Relaxed structures from a DFT study of an adatom of Al on free-standing monolayer GaSe

They can include metastable forms and reference structures, such as a clean host or a free molecule. Learned potentials proposed many of the starting structures, and made any amorphous part.

A slab (AlGa72Se72, charge +2, net moment 1 μB), relaxed in r2SCAN+rVV10:
145
Lattice="22.5035 0 0 -11.2517 19.4886 0 0 0 21" pbc="T T F"
Se 0.015 2.174 7.491
Se 3.768 2.168 7.537
Se 7.505 2.168 7.539
Se 11.245 2.168 7.539
Se 14.982 2.168 7.535
Se 18.736 2.175 7.492
Se 1.884 5.43 7.538
Se 5.632 5.419 7.542
Se 9.375 5.416 7.542
Se 13.118 5.419 7.543
Se 16.866 5.43 7.535
Se -1.876 5.455 7.487
Se -3.756 8.673 7.535
Se 0.003 8.674 7.534
Se 3.753 8.666 7.539
Se 7.501 8.662 7.542
Se 11.248 8.662 7.542
Se 14.996 8.667 7.539
Se -5.628 11.911 7.538
Se -1.877 11.914 7.536
Se 1.874 11.911 7.538
Se 5.623 11.906 7.54
Se 9.375 11.902 7.543
Se 13.126 11.906 7.54
Se -7.495 15.15 7.535
Se 3.742 15.15 7.534
Se 7.491 15.142 7.539
Se 11.259 15.142 7.539
Se -3.75 15.158 7.537
Se -0.004 15.158 7.536
Se -9.344 18.387 7.491
Se -5.616 18.405 7.536
Se -1.877 18.407 7.539
Se 1.863 18.405 7.535
Se 5.59 18.387 7.489
Se 9.376 18.387 7.489
Ga -1.876 3.283 8.567
Ga 1.89 3.258 8.638
Ga 16.859 3.258 8.637
Ga 9.375 16.223 8.637
Ga -11.225 19.472 8.57
Ga 7.472 19.472 8.569
Ga 7.509 0.004 8.703
Ga 11.24 0.004 8.703
Ga 5.651 3.262 8.702
Ga 9.375 3.257 8.705
Ga 13.1 3.261 8.702
Ga -3.756 6.518 8.68
Ga 0.002 6.519 8.68
Ga 3.773 6.513 8.702
Ga 7.509 6.502 8.707
Ga 11.241 6.503 8.707
Ga 14.978 6.513 8.702
Ga 5.631 9.742 8.705
Ga 9.375 9.735 8.708
Ga 13.119 9.742 8.706
Ga -1.877 9.756 8.696
Ga 1.881 9.752 8.701
Ga 16.869 9.752 8.702
Ga -3.752 12.994 8.701
Ga -0.003 12.994 8.7
Ga 3.747 12.984 8.702
Ga 7.497 12.965 8.704
Ga 11.252 12.964 8.704
Ga 15.003 12.984 8.703
Ga -9.362 16.226 8.682
Ga -5.618 16.236 8.698
Ga -1.877 16.241 8.702
Ga 1.865 16.236 8.697
Ga 5.608 16.227 8.682
Ga -7.482 19.483 8.682
Ga 3.729 19.484 8.681
Ga -1.874 3.368 10.987
Ga -11.154 19.43 10.99
Ga 7.401 19.427 10.989
Ga 3.778 0 11.115
Ga 7.51 0.003 11.135
Ga 11.24 0.003 11.135
Ga 14.972 0 11.114
Ga 5.669 3.266 11.137
Ga 9.375 3.257 11.139
Ga 13.081 3.266 11.136
Ga 2.064 3.359 11.077
Ga 16.683 3.36 11.076
Ga -3.765 6.523 11.113
Ga 0.011 6.524 11.114
Ga 3.787 6.527 11.136
Ga 7.511 6.504 11.141
Ga 11.238 6.504 11.141
Ga 14.964 6.527 11.136
Ga 5.631 9.741 11.139
Ga 9.375 9.731 11.142
Ga 13.118 9.741 11.14
Ga -1.877 9.756 11.128
Ga 1.881 9.753 11.134
Ga 16.869 9.753 11.134
Ga 7.492 12.946 11.138
Ga 11.257 12.946 11.138
Ga -3.751 12.994 11.134
Ga -0.003 12.994 11.133
Ga 3.746 12.984 11.134
Ga 15.004 12.984 11.135
Ga 9.375 16.022 11.077
Ga -9.361 16.217 11.116
Ga -5.62 16.237 11.13
Ga -1.877 16.24 11.134
Ga 1.865 16.237 11.129
Ga 5.607 16.217 11.115
Se -0.03 2.151 12.174
Se 18.78 2.151 12.168
Se 9.375 18.439 12.179
Se 3.769 2.165 12.301
Se 7.507 2.164 12.309
Se 11.242 2.164 12.309
Se 14.98 2.164 12.302
Se -1.877 5.412 12.278
Se 1.881 5.434 12.299
Se 5.633 5.419 12.308
Se 9.375 5.415 12.309
Se 13.117 5.419 12.306
Se 16.868 5.434 12.301
Se -3.752 8.66 12.292
Se -0.002 8.661 12.293
Se 3.751 8.67 12.309
Se 7.5 8.662 12.309
Se 11.25 8.662 12.31
Se 14.999 8.671 12.308
Se -5.626 11.911 12.301
Se -1.877 11.91 12.298
Se 1.872 11.911 12.3
Se 5.618 11.905 12.309
Se 9.375 11.9 12.309
Se 13.131 11.905 12.309
Se 7.487 15.143 12.301
Se 11.261 15.143 12.302
Se -7.505 15.16 12.295
Se -3.753 15.159 12.299
Se -0.001 15.159 12.298
Se 3.751 15.16 12.294
Se -9.381 18.408 12.277
Se -5.63 18.408 12.294
Se -1.877 18.405 12.302
Se 1.876 18.408 12.293
Se 5.627 18.409 12.278
Al 20.623 1.086 13.513

A slab (AlGa72Se72, charge +2, net moment 1 μB), relaxed in r2SCAN+rVV10:
145
Lattice="22.5035 0 0 -11.2517 19.4886 0 0 0 21" pbc="T T F"
Se -0.001 2.241 7.417
Se -9.311 18.368 7.419
Se 9.31 18.368 7.422
Se 3.773 2.179 7.506
Se 7.513 2.167 7.531
Se 11.252 2.165 7.538
Se 14.991 2.167 7.535
Se 18.729 2.178 7.511
Se -1.884 5.435 7.529
Se 1.883 5.435 7.527
Se 5.634 5.423 7.531
Se 9.38 5.415 7.535
Se 13.124 5.415 7.537
Se 16.87 5.422 7.534
Se -3.753 8.666 7.54
Se 0 8.669 7.535
Se 3.753 8.667 7.539
Se 7.501 8.662 7.537
Se 11.252 8.658 7.537
Se 15.003 8.662 7.538
Se -5.623 11.905 7.54
Se -1.875 11.91 7.541
Se 1.875 11.91 7.541
Se 5.623 11.906 7.541
Se 9.372 11.899 7.535
Se 13.131 11.898 7.534
Se -7.487 15.14 7.528
Se 7.486 15.14 7.531
Se 11.251 15.131 7.51
Se -3.744 15.154 7.535
Se 0.001 15.157 7.541
Se 3.745 15.155 7.539
Se -5.603 18.402 7.527
Se -1.87 18.405 7.54
Se 1.871 18.405 7.542
Se 5.603 18.402 7.531
Ga 0 0.001 8.318
Ga 3.772 0.007 8.621
Ga 18.731 0.006 8.626
Ga 1.892 3.263 8.621
Ga 20.612 3.263 8.624
Ga 9.371 16.218 8.625
Ga 13.132 16.218 8.623
Ga 7.524 0.009 8.698
Ga 11.252 0.005 8.706
Ga 14.98 0.009 8.702
Ga 5.659 3.268 8.684
Ga 9.388 3.257 8.7
Ga 13.115 3.257 8.702
Ga 16.843 3.268 8.689
Ga 0 6.515 8.687
Ga 3.77 6.512 8.697
Ga 7.515 6.502 8.699
Ga 11.252 6.496 8.702
Ga 14.989 6.502 8.702
Ga 18.734 6.511 8.7
Ga -1.877 9.749 8.703
Ga 1.877 9.749 8.703
Ga 5.63 9.742 8.705
Ga 9.378 9.73 8.701
Ga 13.125 9.73 8.701
Ga 16.873 9.742 8.705
Ga -3.747 12.988 8.703
Ga 0 12.992 8.704
Ga 3.747 12.988 8.705
Ga 7.497 12.969 8.701
Ga 11.252 12.953 8.688
Ga 15.006 12.968 8.699
Ga -5.61 16.231 8.687
Ga -1.87 16.24 8.703
Ga 1.87 16.24 8.705
Ga 5.61 16.232 8.692
Ga 0.001 0.002 10.711
Ga 7.528 0.012 11.131
Ga 11.252 0.006 11.139
Ga 14.976 0.012 11.136
Ga 3.867 0.084 11.063
Ga 18.636 0.084 11.068
Ga 2.006 3.307 11.063
Ga 5.691 3.286 11.119
Ga 9.393 3.259 11.133
Ga 13.11 3.258 11.136
Ga 16.812 3.286 11.124
Ga 20.498 3.307 11.065
Ga 0 6.508 11.116
Ga 3.774 6.513 11.13
Ga 7.519 6.506 11.133
Ga 11.252 6.496 11.136
Ga 14.985 6.506 11.136
Ga 18.729 6.513 11.133
Ga -1.876 9.747 11.136
Ga 1.876 9.747 11.135
Ga 5.631 9.742 11.138
Ga 9.377 9.725 11.135
Ga 13.126 9.725 11.135
Ga 16.873 9.742 11.139
Ga 11.252 12.916 11.123
Ga -3.749 12.99 11.136
Ga 0 12.992 11.137
Ga 3.749 12.99 11.138
Ga 7.498 12.964 11.135
Ga 15.005 12.964 11.133
Ga 9.391 16.098 11.067
Ga 13.113 16.098 11.065
Ga -5.616 16.235 11.116
Ga -1.872 16.24 11.136
Ga 1.872 16.24 11.138
Ga 5.617 16.235 11.121
Se 0.001 2.085 12.104
Se -9.446 18.447 12.102
Se 9.448 18.447 12.103
Se 3.784 2.185 12.283
Se 7.514 2.17 12.3
Se 11.251 2.167 12.306
Se 14.989 2.17 12.305
Se 18.72 2.185 12.287
Se -1.874 5.399 12.283
Se 1.874 5.399 12.281
Se 5.636 5.423 12.3
Se 9.379 5.415 12.302
Se 13.123 5.416 12.304
Se 16.867 5.423 12.304
Se -3.75 8.661 12.304
Se 0 8.65 12.297
Se 3.75 8.661 12.303
Se 7.502 8.66 12.304
Se 11.252 8.658 12.303
Se 15.001 8.661 12.306
Se -5.626 11.911 12.304
Se -1.876 11.909 12.301
Se 1.875 11.909 12.302
Se 5.626 11.91 12.305
Se 9.374 11.895 12.304
Se 13.13 11.896 12.303
Se 11.252 15.12 12.287
Se -7.513 15.166 12.284
Se -3.76 15.163 12.297
Se -0.001 15.158 12.302
Se 3.76 15.163 12.299
Se 7.514 15.166 12.287
Se -5.639 18.412 12.282
Se -1.877 18.405 12.304
Se 1.876 18.406 12.306
Se 5.639 18.412 12.288
Al 0.001 0 13.583

A slab (AlGa72Se72, net moment 1 μB), relaxed in r2SCAN+rVV10:
145
Lattice="22.5035 0 0 -11.2517 19.4886 0 0 0 21" pbc="T T F"
Se 3.791 2.13 7.092
Se 0.052 2.196 7.145
Se 1.865 5.467 7.091
Se 7.517 2.162 7.162
Se 11.262 2.163 7.174
Se 15.011 2.164 7.185
Se 18.782 2.181 7.218
Se -1.877 5.414 7.193
Se 5.621 5.411 7.153
Se 9.379 5.413 7.166
Se 13.129 5.413 7.185
Se 16.877 5.417 7.184
Se -3.752 8.66 7.187
Se -0.005 8.673 7.172
Se 3.755 8.677 7.162
Se 7.502 8.664 7.167
Se 11.253 8.663 7.179
Se 15.002 8.661 7.188
Se -5.627 11.909 7.189
Se -1.878 11.913 7.183
Se 1.875 11.918 7.176
Se 5.629 11.919 7.174
Se 9.377 11.912 7.185
Se 13.126 11.91 7.188
Se -7.503 15.157 7.187
Se -3.749 15.154 7.183
Se 0.002 15.159 7.182
Se 3.754 15.161 7.187
Se 7.505 15.167 7.186
Se 11.254 15.155 7.185
Se -9.377 18.404 7.192
Se -5.618 18.395 7.172
Se -1.868 18.401 7.175
Se 1.88 18.406 7.187
Se 5.622 18.403 7.171
Se 9.405 18.424 7.218
Ga 3.763 0.012 8.322
Ga 7.505 0.001 8.328
Ga 11.251 0.002 8.339
Ga 15.005 0 8.344
Ga 0.04 0.068 8.344
Ga -1.797 3.247 8.344
Ga 5.615 3.235 8.302
Ga 9.379 3.247 8.328
Ga 13.128 3.246 8.341
Ga 1.975 3.306 8.296
Ga 16.883 3.255 8.341
Ga -3.75 6.496 8.347
Ga 0.017 6.501 8.321
Ga 3.734 6.493 8.302
Ga 7.493 6.491 8.319
Ga 11.245 6.495 8.336
Ga 15 6.497 8.347
Ga -5.625 9.744 8.348
Ga -1.874 9.748 8.342
Ga 1.878 9.747 8.327
Ga 5.626 9.747 8.328
Ga 9.372 9.739 8.336
Ga 13.124 9.743 8.345
Ga -7.501 12.993 8.348
Ga -3.749 12.993 8.346
Ga 0 12.993 8.341
Ga 3.752 12.991 8.339
Ga 7.5 12.994 8.341
Ga 11.251 12.99 8.347
Ga -9.376 16.241 8.346
Ga -5.622 16.24 8.342
Ga -1.875 16.24 8.341
Ga 1.874 16.24 8.345
Ga 5.627 16.243 8.344
Ga 9.385 16.243 8.341
Ga 7.496 19.486 8.315
Ga 1.823 3.216 10.735
Ga 5.591 3.241 10.734
Ga 3.727 6.468 10.734
Ga 7.49 6.49 10.75
Ga 7.451 19.461 10.736
Ga 0.033 0.049 10.778
Ga 3.759 0.021 10.757
Ga 7.5 0.004 10.759
Ga 11.243 0.001 10.771
Ga 9.364 3.246 10.759
Ga 13.107 3.247 10.772
Ga -1.817 3.25 10.779
Ga 16.803 3.274 10.773
Ga 0.023 6.492 10.756
Ga 11.24 6.494 10.767
Ga 14.993 6.499 10.779
Ga 18.751 6.492 10.776
Ga -5.626 9.743 10.779
Ga -1.873 9.741 10.773
Ga 1.878 9.74 10.759
Ga 5.618 9.734 10.759
Ga 9.369 9.735 10.767
Ga 13.121 9.741 10.776
Ga -7.503 12.992 10.779
Ga -3.75 12.992 10.777
Ga -0.001 12.989 10.773
Ga 3.747 12.984 10.771
Ga 7.49 12.976 10.773
Ga 11.25 12.983 10.779
Ga -5.627 16.243 10.773
Ga -1.879 16.241 10.773
Ga 1.868 16.236 10.776
Ga 5.614 16.232 10.778
Ga 9.362 16.163 10.773
Ga 13.123 16.241 10.776
Ga 3.737 19.483 10.778
Se 3.738 2.173 11.916
Se 7.486 2.171 11.906
Se 11.237 2.165 11.931
Se 14.974 2.159 11.947
Se 18.741 2.16 11.886
Se -1.865 5.415 11.924
Se 1.875 5.397 11.915
Se 5.613 5.406 11.894
Se 9.364 5.412 11.919
Se 13.116 5.412 11.931
Se 16.871 5.417 11.949
Se 3.748 8.645 11.905
Se -3.75 8.656 11.937
Se 0.005 8.659 11.921
Se 7.494 8.652 11.919
Se 11.244 8.657 11.931
Se 14.998 8.662 11.939
Se -5.627 11.909 11.938
Se -1.875 11.907 11.935
Se 1.874 11.904 11.928
Se 5.618 11.897 11.932
Se 9.37 11.901 11.931
Se 13.125 11.906 11.939
Se 7.482 15.138 11.947
Se -7.505 15.161 11.937
Se -3.753 15.158 11.936
Se -0.005 15.155 11.934
Se 3.745 15.151 11.934
Se 11.252 15.15 11.949
Se -9.369 18.414 11.925
Se -5.625 18.411 11.921
Se -1.881 18.408 11.929
Se 1.867 18.404 11.934
Se 9.367 18.398 11.884
Se 5.616 18.4 11.952
Se -0.127 2.092 12.125
Al 20.326 0.903 13.909

A slab (AlGa72Se72, net moment 1 μB), relaxed in r2SCAN+rVV10:
145
Lattice="22.5035 0 0 -11.2517 19.4886 0 0 0 21" pbc="T T F"
Se 0.023 2.179 7.082
Se 3.763 2.154 7.087
Se 7.506 2.164 7.104
Se 11.254 2.164 7.107
Se 15.002 2.163 7.097
Se 18.764 2.18 7.131
Se -1.876 5.42 7.112
Se 1.872 5.43 7.087
Se 5.625 5.413 7.1
Se 9.377 5.413 7.105
Se 13.127 5.412 7.113
Se 16.876 5.421 7.101
Se -3.751 8.662 7.114
Se 0 8.667 7.108
Se 3.752 8.667 7.104
Se 7.501 8.662 7.105
Se 11.252 8.662 7.109
Se 15.002 8.661 7.113
Se -5.626 11.909 7.114
Se -1.876 11.911 7.114
Se 1.876 11.913 7.112
Se 5.626 11.912 7.107
Se 9.375 11.91 7.113
Se 13.127 11.909 7.113
Se -7.5 15.157 7.114
Se -3.749 15.156 7.114
Se 0.002 15.159 7.115
Se 3.752 15.16 7.114
Se 7.499 15.159 7.097
Se 11.257 15.152 7.102
Se -9.371 18.402 7.111
Se -5.621 18.403 7.107
Se -1.872 18.404 7.112
Se 1.878 18.406 7.114
Se 5.62 18.402 7.107
Se 9.395 18.409 7.132
Ga 18.75 -0.001 8.239
Ga 0.026 0.032 8.264
Ga 3.759 0.002 8.265
Ga 7.504 0.001 8.267
Ga 11.253 0.002 8.272
Ga 15 0.006 8.273
Ga 5.624 3.245 8.258
Ga 9.377 3.248 8.266
Ga 13.129 3.244 8.267
Ga -1.836 3.254 8.265
Ga 1.905 3.265 8.261
Ga 16.865 3.258 8.263
Ga 0.006 6.502 8.266
Ga 3.747 6.496 8.258
Ga 7.498 6.494 8.263
Ga 11.249 6.496 8.268
Ga 15.001 6.496 8.271
Ga 18.749 6.497 8.27
Ga -5.627 9.744 8.273
Ga -1.873 9.746 8.272
Ga 1.878 9.746 8.267
Ga 5.626 9.745 8.266
Ga 9.375 9.741 8.268
Ga 13.126 9.743 8.272
Ga -7.501 12.991 8.273
Ga -3.75 12.992 8.275
Ga 0 12.993 8.274
Ga 3.753 12.992 8.272
Ga 7.499 12.996 8.268
Ga 11.251 12.991 8.271
Ga -5.624 16.241 8.272
Ga -1.874 16.24 8.274
Ga 1.877 16.241 8.277
Ga 5.63 16.236 8.273
Ga 9.379 16.225 8.263
Ga 13.126 16.237 8.269
Ga 0.044 0.041 10.697
Ga 3.762 0.006 10.698
Ga 7.503 0.002 10.699
Ga 11.25 0.001 10.703
Ga 1.852 3.234 10.698
Ga 5.615 3.248 10.689
Ga 9.371 3.247 10.698
Ga 13.121 3.245 10.699
Ga -1.818 3.264 10.698
Ga 16.818 3.259 10.7
Ga 0.011 6.503 10.698
Ga 3.745 6.486 10.689
Ga 7.498 6.494 10.694
Ga 11.247 6.496 10.7
Ga 14.999 6.495 10.703
Ga 18.749 6.492 10.701
Ga -1.875 9.743 10.704
Ga 1.878 9.744 10.699
Ga 5.623 9.74 10.698
Ga 9.374 9.74 10.7
Ga 13.124 9.742 10.704
Ga 16.875 9.743 10.705
Ga -3.751 12.992 10.706
Ga -0.001 12.99 10.705
Ga 3.751 12.99 10.703
Ga 7.495 12.989 10.699
Ga 11.25 12.989 10.703
Ga 15 12.99 10.705
Ga -5.627 16.241 10.704
Ga -1.878 16.241 10.705
Ga 1.87 16.237 10.708
Ga 5.614 16.236 10.707
Ga 9.356 16.182 10.699
Ga 13.122 16.239 10.7
Ga 3.741 19.481 10.706
Ga 7.467 19.47 10.663
Se 18.775 2.161 11.829
Se 9.384 18.426 11.827
Se -0.025 2.15 11.941
Se 3.748 2.168 11.854
Se 7.495 2.168 11.854
Se 11.246 2.167 11.861
Se 14.981 2.155 11.877
Se -1.869 5.419 11.859
Se 1.877 5.41 11.854
Se 5.623 5.412 11.851
Se 9.372 5.413 11.857
Se 13.123 5.412 11.858
Se 16.874 5.412 11.869
Se -3.752 8.656 11.862
Se 0.004 8.665 11.862
Se 3.75 8.655 11.854
Se 7.499 8.658 11.857
Se 11.248 8.659 11.863
Se 14.999 8.66 11.865
Se -5.628 11.908 11.865
Se -1.876 11.908 11.866
Se 1.876 11.908 11.862
Se 5.624 11.904 11.862
Se 9.373 11.907 11.859
Se 13.124 11.908 11.865
Se 7.481 15.144 11.877
Se -7.507 15.159 11.862
Se -3.753 15.157 11.866
Se -0.005 15.155 11.867
Se 3.747 15.154 11.868
Se 11.249 15.155 11.869
Se -9.368 18.408 11.859
Se -5.621 18.407 11.862
Se -1.876 18.407 11.862
Se 1.87 18.404 11.867
Se 5.632 18.409 11.88
Al 19.846 0.625 13.918

A slab (AlGa72Se72, net moment 1 μB), relaxed in r2SCAN+rVV10:
145
Lattice="22.5035 0 0 -11.2517 19.4886 0 0 0 21" pbc="T T F"
Se 0.001 2.172 7.11
Se 3.749 2.166 7.106
Se 7.501 2.166 7.117
Se 11.253 2.165 7.113
Se 15.004 2.166 7.117
Se 18.756 2.166 7.106
Se -1.873 5.411 7.118
Se 1.875 5.411 7.118
Se 5.625 5.412 7.111
Se 9.377 5.413 7.108
Se 13.128 5.413 7.108
Se 16.881 5.412 7.111
Se -3.746 8.659 7.114
Se 0.001 8.66 7.118
Se 3.748 8.659 7.114
Se 7.498 8.657 7.106
Se 11.253 8.663 7.102
Se 15.007 8.657 7.106
Se -5.62 11.907 7.11
Se -1.872 11.91 7.117
Se 1.874 11.91 7.117
Se 5.622 11.907 7.11
Se 9.358 11.903 7.084
Se 13.147 11.903 7.084
Se 11.253 15.128 7.083
Se -7.494 15.155 7.115
Se -3.749 15.158 7.118
Se 0.001 15.158 7.119
Se 3.751 15.158 7.118
Se 7.496 15.155 7.115
Se -9.37 18.387 7.135
Se -5.618 18.404 7.108
Se -1.874 18.406 7.117
Se 1.876 18.406 7.117
Se 5.62 18.404 7.108
Se 9.372 18.387 7.135
Ga 0.001 0.003 8.243
Ga 3.763 0.003 8.269
Ga 7.503 0.001 8.276
Ga 11.253 0.001 8.277
Ga 15.003 0.001 8.276
Ga 18.742 0.003 8.269
Ga 1.88 3.248 8.277
Ga 5.623 3.249 8.272
Ga 16.882 3.249 8.272
Ga 20.625 3.248 8.277
Ga 9.379 3.251 8.272
Ga 13.126 3.251 8.272
Ga -3.751 6.495 8.275
Ga 0.001 6.495 8.279
Ga 3.753 6.495 8.275
Ga 7.502 6.496 8.27
Ga 11.253 6.5 8.265
Ga 15.004 6.496 8.269
Ga -5.625 9.742 8.27
Ga -1.874 9.744 8.276
Ga 1.876 9.744 8.276
Ga 5.627 9.742 8.27
Ga 9.376 9.748 8.259
Ga 13.129 9.748 8.259
Ga -3.749 12.99 8.276
Ga 0.001 12.992 8.278
Ga 3.751 12.99 8.276
Ga 7.501 12.983 8.267
Ga 11.253 12.952 8.261
Ga 15.004 12.983 8.267
Ga -5.624 16.242 8.274
Ga -1.874 16.241 8.277
Ga 1.876 16.241 8.277
Ga 5.626 16.242 8.274
Ga 9.394 16.199 8.268
Ga 13.111 16.199 8.268
Ga 0.001 0.042 10.667
Ga 3.792 0.046 10.705
Ga 7.504 0.004 10.708
Ga 11.253 0.003 10.709
Ga 15.001 0.004 10.708
Ga 18.714 0.046 10.705
Ga -1.873 3.261 10.71
Ga 1.875 3.261 10.71
Ga 5.629 3.257 10.704
Ga 9.38 3.253 10.704
Ga 13.126 3.253 10.704
Ga 16.877 3.257 10.704
Ga -3.753 6.498 10.706
Ga 0.001 6.503 10.711
Ga 3.755 6.498 10.706
Ga 7.504 6.502 10.701
Ga 11.253 6.502 10.697
Ga 15.001 6.502 10.701
Ga -5.627 9.742 10.701
Ga -1.876 9.747 10.708
Ga 1.878 9.747 10.708
Ga 5.629 9.742 10.701
Ga 9.384 9.756 10.69
Ga 13.122 9.756 10.69
Ga -3.751 12.992 10.707
Ga 0.001 12.993 10.709
Ga 3.753 12.992 10.707
Ga 7.504 12.98 10.7
Ga 11.253 13.023 10.698
Ga 15.002 12.98 10.7
Ga -5.627 16.245 10.705
Ga -1.875 16.243 10.709
Ga 1.877 16.243 10.709
Ga 5.629 16.245 10.705
Ga 9.393 16.183 10.701
Ga 13.112 16.183 10.701
Se -9.389 18.391 11.831
Se 9.391 18.391 11.831
Se 0.001 2.162 11.883
Se 3.754 2.19 11.881
Se 7.503 2.17 11.863
Se 11.253 2.17 11.866
Se 15.002 2.17 11.863
Se 18.751 2.19 11.881
Se -1.876 5.42 11.87
Se 1.878 5.42 11.87
Se 5.631 5.419 11.865
Se 9.38 5.418 11.861
Se 13.125 5.418 11.861
Se 16.874 5.419 11.865
Se -3.752 8.662 11.865
Se 0.001 8.668 11.869
Se 3.754 8.662 11.865
Se 7.509 8.666 11.856
Se 11.253 8.666 11.853
Se 14.997 8.666 11.856
Se -5.625 11.905 11.864
Se -1.875 11.912 11.869
Se 1.877 11.912 11.869
Se 5.627 11.905 11.864
Se 9.382 11.911 11.856
Se 13.123 11.911 11.856
Se -7.499 15.149 11.862
Se 7.501 15.149 11.862
Se -3.754 15.162 11.866
Se 0.001 15.16 11.869
Se 3.756 15.162 11.866
Se -5.624 18.409 11.874
Se -1.874 18.409 11.869
Se 1.876 18.409 11.869
Se 5.626 18.409 11.874
Se 11.253 15.195 11.952
Al 11.252 18.164 13.917

A slab (AlGa72Se72, net moment 1 μB), relaxed in r2SCAN+rVV10:
145
Lattice="22.5035 0 0 -11.2517 19.4886 0 0 0 21" pbc="T T F"
Se 18.756 2.225 7.088
Se 5.574 18.37 7.09
Se 9.313 18.44 7.148
Se -0.007 2.166 7.199
Se 3.743 2.171 7.189
Se 7.492 2.167 7.187
Se 11.242 2.167 7.17
Se 14.998 2.165 7.155
Se -1.876 5.427 7.176
Se 1.869 5.413 7.191
Se 5.618 5.415 7.191
Se 9.367 5.416 7.182
Se 13.119 5.417 7.169
Se 16.865 5.432 7.164
Se -3.757 8.671 7.178
Se -0.004 8.666 7.186
Se 3.745 8.663 7.194
Se 7.494 8.664 7.192
Se 11.243 8.666 7.188
Se 14.992 8.673 7.176
Se -5.635 11.915 7.187
Se -1.883 11.912 7.185
Se 1.868 11.907 7.187
Se 5.621 11.912 7.193
Se 9.366 11.91 7.191
Se 13.115 11.92 7.188
Se 3.736 15.149 7.178
Se -7.505 15.158 7.173
Se -3.762 15.16 7.186
Se -0.013 15.155 7.179
Se 7.495 15.159 7.2
Se 11.214 15.179 7.224
Se -9.416 18.424 7.224
Se -5.643 18.407 7.188
Se -1.892 18.406 7.176
Se 1.852 18.404 7.165
Ga 3.737 0.008 8.343
Ga 7.494 0 8.342
Ga 11.242 0.001 8.331
Ga 18.638 0.064 8.3
Ga 9.376 3.249 8.338
Ga 13.128 3.245 8.322
Ga 16.888 3.246 8.302
Ga 5.621 3.251 8.35
Ga 20.601 3.254 8.325
Ga -0.009 6.502 8.346
Ga 7.496 6.497 8.348
Ga 11.249 6.493 8.339
Ga 14.995 6.501 8.331
Ga 18.743 6.5 8.331
Ga -1.882 9.746 8.343
Ga 13.121 9.747 8.343
Ga 16.87 9.744 8.34
Ga -3.756 12.994 8.344
Ga -0.007 12.994 8.344
Ga 3.739 12.994 8.348
Ga 11.236 12.997 8.343
Ga 14.995 12.996 8.344
Ga -5.635 16.242 8.344
Ga -1.881 16.244 8.341
Ga 1.865 16.244 8.332
Ga 13.124 16.239 8.319
Ga 5.605 16.257 8.327
Ga 3.755 19.477 8.303
Ga 22.412 0 8.351
Ga 1.866 3.25 8.352
Ga 3.742 6.497 8.351
Ga 1.867 9.747 8.35
Ga 5.619 9.747 8.353
Ga 9.37 9.744 8.351
Ga 7.493 12.996 8.353
Ga 9.327 16.316 8.352
Ga 16.895 3.221 10.735
Ga -9.331 16.212 10.74
Ga 3.78 19.483 10.735
Ga 7.553 19.455 10.739
Ga 3.821 0.029 10.775
Ga 7.516 0.001 10.774
Ga 11.257 0 10.762
Ga 22.437 0 10.785
Ga 1.869 3.245 10.781
Ga 9.382 3.248 10.77
Ga 13.132 3.243 10.753
Ga 20.596 3.244 10.761
Ga 5.629 3.254 10.782
Ga -0.01 6.495 10.777
Ga 3.743 6.496 10.783
Ga 7.499 6.495 10.78
Ga 11.252 6.488 10.77
Ga 15.003 6.488 10.762
Ga 18.742 6.493 10.762
Ga -1.881 9.742 10.775
Ga 1.868 9.746 10.781
Ga 5.62 9.747 10.784
Ga 9.371 9.735 10.783
Ga 13.132 9.727 10.775
Ga 16.874 9.737 10.772
Ga 11.26 12.913 10.776
Ga -7.496 12.983 10.778
Ga -3.75 12.989 10.776
Ga -0.003 12.995 10.776
Ga 3.744 12.998 10.778
Ga 7.498 12.996 10.783
Ga -5.618 16.237 10.777
Ga -1.873 16.243 10.772
Ga 1.87 16.248 10.764
Ga 5.612 16.266 10.762
Ga 9.341 16.294 10.786
Se -0.019 2.166 11.928
Se 7.505 2.166 11.934
Se 11.257 2.166 11.922
Se 15.009 2.159 11.896
Se 18.744 2.15 11.919
Se -1.888 5.411 11.924
Se 1.867 5.409 11.941
Se 5.623 5.416 11.942
Se 9.376 5.411 11.934
Se 13.127 5.405 11.922
Se 16.872 5.398 11.908
Se -3.756 8.657 11.931
Se -0.007 8.661 11.939
Se 3.744 8.662 11.942
Se 7.496 8.659 11.943
Se 11.251 8.654 11.934
Se 15.003 8.651 11.933
Se -5.626 11.904 11.935
Se -1.877 11.908 11.936
Se 1.87 11.912 11.94
Se 5.623 11.914 11.942
Se 13.141 11.889 11.949
Se 11.258 15.147 11.889
Se -3.748 15.157 11.935
Se -0.002 15.161 11.932
Se 3.744 15.166 11.926
Se 7.489 15.17 11.93
Se -9.366 18.402 11.889
Se -5.604 18.401 11.948
Se -1.868 18.407 11.934
Se 1.883 18.415 11.909
Se 5.632 18.417 11.92
Se 3.751 2.171 11.952
Se 9.37 11.903 11.953
Se -7.495 15.151 11.951
Se 9.499 18.333 12.137
Al 11.567 17.138 13.912
